Relaxed structures from a DFT study of Co on W's site at the 1/2⟨111⟩ edge dislocation in W (Im-3m)

They can include metastable forms and reference structures, such as a clean host or a free molecule. Learned potentials proposed many of the starting structures, and made any amorphous part.

The defect in the dipole's cell (CoW608), relaxed in PBEsol with the first 429 atoms held:
609
Lattice="39.8148 0 0 0.4843 31.2347 -2.5757 0 0 7.7272" pbc="T T T"
W 0.711 15.689 -1.291
W 3.355 15.82 -1.294
W 16.659 15.759 -1.286
W 6.01 15.929 -1.294
W 14.012 15.882 -1.284
W 8.679 15.984 -1.291
W 11.351 15.967 -1.287
W 0.592 20.234 -1.29
W 3.272 20.339 -1.292
W 16.762 20.297 -1.286
W 5.967 20.417 -1.292
W 11.377 20.444 -1.288
W 14.076 20.389 -1.286
W 8.672 20.455 -1.29
W 0.388 24.712 -1.285
W 3.152 24.807 -1.289
W 16.925 24.777 -1.291
W 5.909 24.88 -1.291
W 8.663 24.918 -1.29
W 11.415 24.911 -1.289
W 14.168 24.861 -1.289
W 19.92 29.047 -1.291
W 37.164 28.962 -1.287
W 40.011 29.091 -1.287
W 3.028 29.21 -1.289
W 17.08 29.177 -1.29
W 5.849 29.31 -1.29
W 14.257 29.289 -1.29
W 8.653 29.368 -1.291
W 11.45 29.361 -1.29
W 5.374 9.097 -0.057
W 7.901 9.272 -0.063
W 0.574 0.068 -0.001
W 17.627 0.074 -0.002
W 3.426 0.197 -0.001
W 14.772 0.211 -0.003
W 6.273 0.311 -0.003
W 11.928 0.324 0
W 9.102 0.365 -0.002
W 26.237 4.12 -0.001
W 29.012 4.095 0
W 31.789 4.123 0.001
W 23.455 4.192 0
W 34.573 4.195 0
W 20.657 4.295 0.002
W 37.372 4.295 -0.003
W 0.37 4.408 -0.006
W 17.84 4.415 0.005
W 3.21 4.536 -0.01
W 14.991 4.553 0.006
W 6.105 4.687 -0.01
W 12.079 4.715 -0.001
W 9.093 4.819 0
W 23.569 8.638 -0.002
W 26.292 8.576 -0.002
W 29.019 8.553 -0.001
W 31.748 8.574 0.001
W 34.474 8.634 0.002
W 20.855 8.729 0.001
W 37.193 8.722 -0.002
W 18.154 8.838 0.008
W 39.901 8.827 -0.008
W 2.76 8.949 -0.023
W 15.489 8.968 0.026
W 10.375 9.293 0.041
W 37.052 13.234 0.002
W 21.007 13.252 -0.003
W 18.364 13.384 -0.001
W 39.701 13.363 0
W 2.523 13.502 -0.004
W 15.731 13.528 0.002
W 5.157 13.643 -0.005
W 7.801 13.742 -0.004
W 13.098 13.666 0.002
W 10.452 13.753 0
W 39.592 17.923 -0.003
W 2.43 18.047 -0.005
W 5.097 18.148 -0.005
W 15.82 18.071 0.002
W 7.779 18.21 -0.003
W 10.468 18.217 0
W 13.151 18.166 0.002
W 39.41 22.452 0.003
W 2.308 22.552 -0.002
W 5.031 22.632 -0.004
W 15.933 22.578 -0.001
W 7.758 22.681 -0.003
W 10.486 22.687 -0.001
W 13.212 22.651 0
W 39.164 26.873 0.003
W 2.158 26.983 0
W 16.072 27.02 -0.002
W 4.952 27.076 -0.002
W 7.733 27.134 -0.003
W 10.508 27.145 -0.002
W 13.285 27.104 -0.001
W 21.919 31.124 0
W 36.119 31.087 -0.002
W 38.972 31.217 -0.001
W 12.895 9.13 0.063
W 7.845 6.914 1.249
W 25.276 1.925 1.288
W 28.078 1.872 1.288
W 30.875 1.887 1.288
W 22.458 2.027 1.288
W 33.685 1.962 1.288
W 36.509 2.071 1.286
W 19.623 2.152 1.289
W 39.346 2.193 1.285
W 2.385 2.325 1.284
W 16.77 2.29 1.288
W 13.895 2.44 1.286
W 5.261 2.468 1.286
W 8.141 2.579 1.282
W 11.014 2.568 1.288
W 28.098 6.325 1.287
W 30.85 6.332 1.288
W 22.591 6.436 1.289
W 25.346 6.362 1.287
W 33.605 6.383 1.288
W 19.829 6.534 1.292
W 36.365 6.465 1.286
W 17.058 6.646 1.3
W 39.13 6.564 1.281
W 2.091 6.674 1.271
W 4.908 6.789 1.259
W 14.248 6.765 1.31
W 11.331 6.902 1.325
W 25.418 10.831 1.284
W 28.12 10.79 1.286
W 30.826 10.796 1.288
W 33.528 10.847 1.29
W 22.728 10.913 1.284
W 36.219 10.936 1.29
W 20.054 11.022 1.287
W 38.894 11.047 1.287
W 17.401 11.149 1.293
W 1.731 11.175 1.279
W 4.355 11.326 1.27
W 14.775 11.3 1.302
W 6.958 11.479 1.267
W 9.565 11.543 1.288
W 12.173 11.461 1.306
W 38.766 15.598 1.287
W 1.592 15.734 1.284
W 17.539 15.714 1.289
W 14.896 15.844 1.292
W 4.239 15.86 1.281
W 12.24 15.945 1.29
W 6.899 15.955 1.283
W 9.57 15.986 1.287
W 1.483 20.271 1.284
W 4.169 20.369 1.283
W 6.868 20.435 1.285
W 12.278 20.431 1.289
W 14.973 20.361 1.29
W 9.574 20.457 1.287
W 1.309 24.746 1.289
W 4.072 24.835 1.286
W 15.086 24.836 1.286
W 6.828 24.898 1.285
W 9.58 24.921 1.286
W 12.332 24.899 1.287
W 38.115 29.006 1.289
W 1.141 29.131 1.288
W 18.025 29.135 1.285
W 3.97 29.246 1.286
W 6.786 29.336 1.285
W 12.383 29.343 1.285
W 15.196 29.255 1.286
W 9.586 29.374 1.285
W 3.644 8.994 2.544
W 6.228 9.16 2.504
W 8.746 9.3 2.54
W 18.579 0.028 2.575
W 1.525 0.112 2.575
W 4.377 0.238 2.574
W 15.724 0.166 2.573
W 7.218 0.338 2.571
W 12.874 0.291 2.574
W 10.042 0.362 2.574
W 27.163 4.106 2.575
W 29.937 4.099 2.576
W 32.716 4.143 2.576
W 24.384 4.164 2.575
W 35.505 4.226 2.575
W 21.591 4.258 2.577
W 38.308 4.331 2.572
W 1.313 4.449 2.568
W 18.781 4.373 2.579
W 15.946 4.505 2.583
W 4.167 4.583 2.566
W 7.089 4.737 2.574
W 13.058 4.661 2.581
W 10.076 4.81 2.566
W 24.476 8.614 2.573
W 27.2 8.563 2.574
W 29.928 8.555 2.576
W 32.656 8.59 2.577
W 21.758 8.696 2.575
W 35.381 8.661 2.577
W 19.052 8.8 2.581
W 38.098 8.755 2.572
W 0.982 8.865 2.564
W 16.375 8.921 2.593
W 13.754 9.07 2.625
W 11.222 9.255 2.642
W 35.28 13.158 2.579
W 19.244 13.339 2.574
W 37.936 13.276 2.577
W 0.766 13.408 2.574
W 16.608 13.479 2.577
W 3.401 13.55 2.571
W 13.976 13.623 2.578
W 6.037 13.683 2.571
W 11.336 13.732 2.577
W 8.685 13.758 2.573
W 0.66 17.966 2.572
W 16.705 18.033 2.577
W 3.317 18.084 2.57
W 14.043 18.138 2.578
W 5.99 18.174 2.571
W 8.675 18.219 2.573
W 11.364 18.205 2.576
W 0.498 22.487 2.577
W 16.838 22.548 2.574
W 3.215 22.581 2.572
W 14.12 22.63 2.576
W 5.939 22.653 2.572
W 8.667 22.688 2.573
W 11.395 22.68 2.575
W 40.102 26.911 2.577
W 3.09 27.016 2.574
W 17.005 26.986 2.572
W 5.88 27.1 2.573
W 8.658 27.144 2.573
W 11.433 27.137 2.574
W 14.212 27.08 2.574
W 34.218 31.004 2.575
W 37.07 31.13 2.574
W 20.015 31.216 2.575
W 3.022 6.712 3.841
W 5.87 6.835 3.829
W 5.223 11.382 3.842
W 7.826 11.514 3.846
W 26.212 1.9 3.864
W 29.01 1.869 3.864
W 31.81 1.906 3.864
W 23.399 1.989 3.863
W 34.625 1.996 3.863
W 20.57 2.109 3.864
W 37.454 2.111 3.861
W 0.48 2.236 3.86
W 17.724 2.243 3.864
W 3.342 2.372 3.86
W 14.856 2.39 3.862
W 6.223 2.512 3.862
W 11.973 2.532 3.86
W 9.099 2.584 3.859
W 26.263 6.345 3.862
W 29.015 6.322 3.863
W 31.768 6.345 3.864
W 23.51 6.408 3.863
W 34.524 6.407 3.863
W 20.75 6.499 3.866
W 37.286 6.497 3.86
W 0.238 6.599 3.854
W 17.984 6.607 3.872
W 15.193 6.724 3.884
W 8.96 6.919 3.85
W 12.319 6.864 3.899
W 26.318 10.813 3.861
W 29.022 10.786 3.862
W 31.728 10.808 3.864
W 23.624 10.882 3.859
W 34.427 10.874 3.866
W 20.943 10.983 3.861
W 37.113 10.971 3.865
W 18.283 11.105 3.866
W 39.78 11.088 3.86
W 2.609 11.222 3.852
W 15.648 11.246 3.874
W 13.041 11.413 3.883
W 10.437 11.53 3.874
W 39.646 15.643 3.862
W 18.419 15.668 3.863
W 2.473 15.778 3.858
W 15.778 15.802 3.867
W 5.124 15.897 3.857
W 13.127 15.916 3.867
W 7.788 15.974 3.86
W 10.46 15.981 3.864
W 39.518 20.195 3.863
W 2.377 20.306 3.859
W 15.868 20.331 3.865
W 5.068 20.395 3.859
W 7.77 20.447 3.861
W 13.178 20.412 3.865
W 10.476 20.453 3.863
W 39.28 24.678 3.868
W 2.231 24.778 3.863
W 16.005 24.808 3.861
W 4.99 24.859 3.861
W 7.746 24.911 3.861
W 10.498 24.919 3.862
W 13.25 24.882 3.862
W 39.063 29.049 3.864
W 18.971 29.092 3.86
W 2.086 29.171 3.863
W 16.137 29.217 3.861
W 4.91 29.28 3.861
W 13.319 29.319 3.861
W 7.72 29.356 3.861
W 10.518 29.371 3.861
W 16.676 0.12 5.149
W 5.325 0.277 5.149
W 13.822 0.253 5.149
W 8.161 0.356 5.148
W 36.438 4.259 5.149
W 39.246 4.369 5.146
W 2.259 4.491 5.142
W 5.133 4.634 5.141
W 11.078 4.768 5.137
W 25.384 8.593 5.149
W 39.001 8.79 5.146
W 1.873 8.905 5.135
W 4.513 9.043 5.108
W 7.064 9.223 5.073
W 20.125 13.295 5.148
W 1.645 13.455 5.149
W 4.278 13.598 5.146
W 6.918 13.717 5.147
W 38.711 17.879 5.149
W 1.544 18.008 5.147
W 4.206 18.118 5.146
W 6.884 18.195 5.147
W 4.122 22.608 5.147
W 6.848 22.669 5.148
W 17.939 26.949 5.147
W 6.806 27.119 5.148
W 9.583 27.148 5.149
W 15.141 27.052 5.149
W 39.438 0.025 5.15
W 2.475 0.155 5.151
W 10.984 0.347 5.151
W 25.311 4.14 5.151
W 28.088 4.098 5.151
W 30.863 4.108 5.152
W 22.524 4.224 5.152
W 33.644 4.167 5.151
W 19.72 4.334 5.154
W 16.896 4.459 5.158
W 14.028 4.606 5.156
W 8.095 4.783 5.159
W 28.11 8.556 5.15
W 30.838 8.562 5.152
W 33.565 8.611 5.153
W 22.663 8.666 5.15
W 36.287 8.69 5.151
W 19.952 8.763 5.154
W 17.263 8.878 5.163
W 14.616 9.017 5.187
W 12.057 9.2 5.225
W 9.556 9.3 5.156
W 36.167 13.195 5.154
W 38.819 13.319 5.152
W 17.486 13.431 5.151
W 14.854 13.577 5.154
W 12.218 13.703 5.154
W 9.568 13.762 5.15
W 17.589 17.992 5.153
W 14.932 18.106 5.154
W 9.572 18.221 5.15
W 12.259 18.189 5.153
W 1.403 22.52 5.151
W 15.027 22.606 5.151
W 9.577 22.69 5.15
W 12.304 22.668 5.151
W 38.225 26.834 5.155
W 1.223 26.947 5.152
W 4.022 27.047 5.15
W 12.358 27.123 5.15
W 35.168 31.045 5.15
W 20.968 31.17 5.151
W 38.021 31.173 5.15
W 27.145 1.883 6.44
W 29.943 1.875 6.44
W 32.746 1.932 6.439
W 24.338 1.955 6.439
W 35.567 2.032 6.438
W 21.515 2.067 6.44
W 18.675 2.197 6.44
W 38.399 2.151 6.436
W 1.431 2.28 6.436
W 15.814 2.339 6.439
W 4.301 2.42 6.437
W 12.933 2.49 6.436
W 7.182 2.55 6.436
W 10.057 2.582 6.439
W 27.181 6.332 6.438
W 29.933 6.325 6.439
W 24.428 6.383 6.439
W 32.686 6.362 6.44
W 35.444 6.435 6.438
W 21.671 6.467 6.441
W 38.208 6.53 6.435
W 1.163 6.636 6.426
W 18.907 6.569 6.446
W 3.961 6.749 6.413
W 6.849 6.882 6.393
W 27.219 10.799 6.437
W 29.924 10.788 6.439
W 32.629 10.825 6.441
W 21.835 10.947 6.436
W 24.52 10.855 6.435
W 35.324 10.903 6.442
W 38.005 11.008 6.439
W 0.849 11.131 6.433
W 19.167 11.063 6.44
W 16.523 11.196 6.447
W 3.483 11.273 6.424
W 6.089 11.435 6.417
W 8.694 11.537 6.429
W 37.886 15.553 6.44
W 16.128 6.685 6.456
W 13.293 6.811 6.466
W 10.273 6.922 6.451
W 13.906 11.357 6.457
W 11.304 11.501 6.455
W 27.277 19.743 -1.298
W 29.865 19.73 -1.285
W 32.467 19.845 -1.269
W 24.685 19.881 -1.317
W 22.072 20.048 -1.301
W 35.088 19.987 -1.274
W 37.735 20.115 -1.284
W 19.429 20.183 -1.292
W 28.61 24.219 -1.32
W 25.338 24.402 -1.331
W 34.639 24.495 -1.263
W 22.485 24.555 -1.308
W 37.431 24.603 -1.277
W 19.695 24.675 -1.298
W 28.55 28.643 -1.286
W 25.686 28.727 -1.291
W 31.422 28.701 -1.286
W 34.304 28.831 -1.286
W 22.797 28.894 -1.289
W 31.778 24.385 -1.239
W 26.521 22.016 -0.123
W 29.026 13.025 0
W 23.664 13.137 -0.005
W 26.338 13.053 -0.004
W 31.712 13.052 0.002
W 34.389 13.13 0.003
W 26.37 17.527 -0.003
W 29.021 17.489 -0.001
W 31.666 17.547 0.002
W 23.737 17.664 -0.007
W 34.304 17.663 0.005
W 21.108 17.812 -0.004
W 36.943 17.795 0.001
W 18.471 17.949 0.001
W 28.974 21.941 0.022
W 23.978 22.218 -0.047
W 34.045 22.214 0.035
W 36.706 22.34 0.014
W 21.335 22.366 -0.017
W 18.648 22.482 -0.006
W 27.572 26.413 -0.003
W 30.532 26.463 -0.004
W 24.604 26.612 -0.005
W 33.481 26.623 0.011
W 21.716 26.78 -0.009
W 36.342 26.752 0.009
W 18.881 26.91 -0.005
W 27.613 30.885 -0.001
W 30.434 30.886 0.003
W 24.781 30.98 -0.002
W 33.271 30.97 0.001
W 31.47 22.049 0.08
W 25.468 15.325 1.282
W 28.135 15.258 1.286
W 30.807 15.279 1.291
W 22.816 15.439 1.283
W 33.469 15.357 1.292
W 36.12 15.472 1.29
W 20.177 15.575 1.285
W 28.143 19.701 1.285
W 25.544 19.819 1.265
W 30.741 19.754 1.312
W 33.344 19.885 1.31
W 22.944 19.992 1.271
W 35.969 20.031 1.298
W 20.312 20.14 1.282
W 38.623 20.156 1.29
W 17.654 20.262 1.288
W 26.331 24.338 1.253
W 29.766 24.296 1.328
W 32.746 24.422 1.322
W 23.428 24.513 1.263
W 35.576 24.531 1.309
W 20.622 24.637 1.275
W 38.357 24.64 1.296
W 17.849 24.746 1.283
W 29.503 28.646 1.292
W 26.645 28.684 1.283
W 32.379 28.739 1.287
W 23.763 28.835 1.288
W 35.26 28.876 1.29
W 20.881 28.997 1.286
W 27.339 21.952 2.508
W 24.836 22.156 2.52
W 27.234 13.039 2.572
W 29.923 13.026 2.577
W 24.554 13.104 2.571
W 32.606 13.074 2.579
W 21.891 13.211 2.571
W 27.255 17.509 2.575
W 29.907 17.488 2.577
W 24.617 17.618 2.574
W 32.547 17.582 2.582
W 35.184 17.707 2.581
W 21.986 17.763 2.571
W 37.824 17.839 2.576
W 19.352 17.905 2.576
W 32.308 22.116 2.645
W 22.224 22.321 2.554
W 34.923 22.257 2.605
W 19.547 22.447 2.569
W 37.601 22.376 2.587
W 28.554 26.397 2.58
W 25.597 26.534 2.577
W 31.537 26.526 2.58
W 22.67 26.729 2.567
W 34.441 26.669 2.588
W 37.286 26.793 2.582
W 19.822 26.869 2.57
W 25.729 30.94 2.573
W 28.555 30.873 2.576
W 31.378 30.907 2.578
W 22.879 31.07 2.575
W 29.784 21.956 2.694
W 23.82 19.942 3.848
W 24.376 24.469 3.833
W 21.552 24.598 3.848
W 26.355 15.295 3.86
W 29.025 15.259 3.864
W 31.696 15.298 3.868
W 23.698 15.397 3.857
W 34.353 15.394 3.868
W 21.056 15.529 3.86
W 37.001 15.514 3.865
W 29.008 19.712 3.87
W 26.422 19.783 3.86
W 31.603 19.797 3.896
W 34.212 19.941 3.883
W 21.195 20.095 3.854
W 36.851 20.074 3.872
W 18.544 20.223 3.863
W 27.403 24.226 3.876
W 30.821 24.34 3.918
W 33.702 24.461 3.894
W 36.506 24.567 3.88
W 18.772 24.711 3.857
W 27.597 28.656 3.86
W 30.461 28.664 3.868
W 24.723 28.781 3.862
W 33.343 28.785 3.864
W 21.837 28.946 3.862
W 36.216 28.92 3.866
W 25.446 13.077 5.147
W 22.776 13.171 5.147
W 25.494 17.572 5.148
W 22.862 17.712 5.146
Co 28.141 21.762 5.13
W 25.757 22.125 5.063
W 23.128 22.275 5.118
W 20.452 22.408 5.14
W 17.745 22.516 5.148
W 29.545 26.42 5.146
W 23.635 26.674 5.144
W 20.767 26.826 5.145
W 26.673 30.909 5.149
W 28.13 13.027 5.15
W 30.818 13.037 5.153
W 33.499 13.099 5.154
W 28.137 17.491 5.151
W 30.787 17.514 5.154
W 33.427 17.62 5.157
W 36.063 17.751 5.155
W 20.231 17.86 5.15
W 30.529 22.044 5.246
W 33.136 22.175 5.203
W 35.8 22.301 5.172
W 38.501 22.413 5.158
W 26.579 26.47 5.152
W 32.514 26.576 5.165
W 35.393 26.711 5.162
W 29.493 30.875 5.154
W 32.323 30.935 5.153
W 23.832 31.023 5.151
W 27.245 15.275 6.436
W 29.917 15.264 6.442
W 32.583 15.326 6.445
W 24.581 15.356 6.433
W 35.237 15.431 6.443
W 21.936 15.484 6.435
W 19.297 15.621 6.438
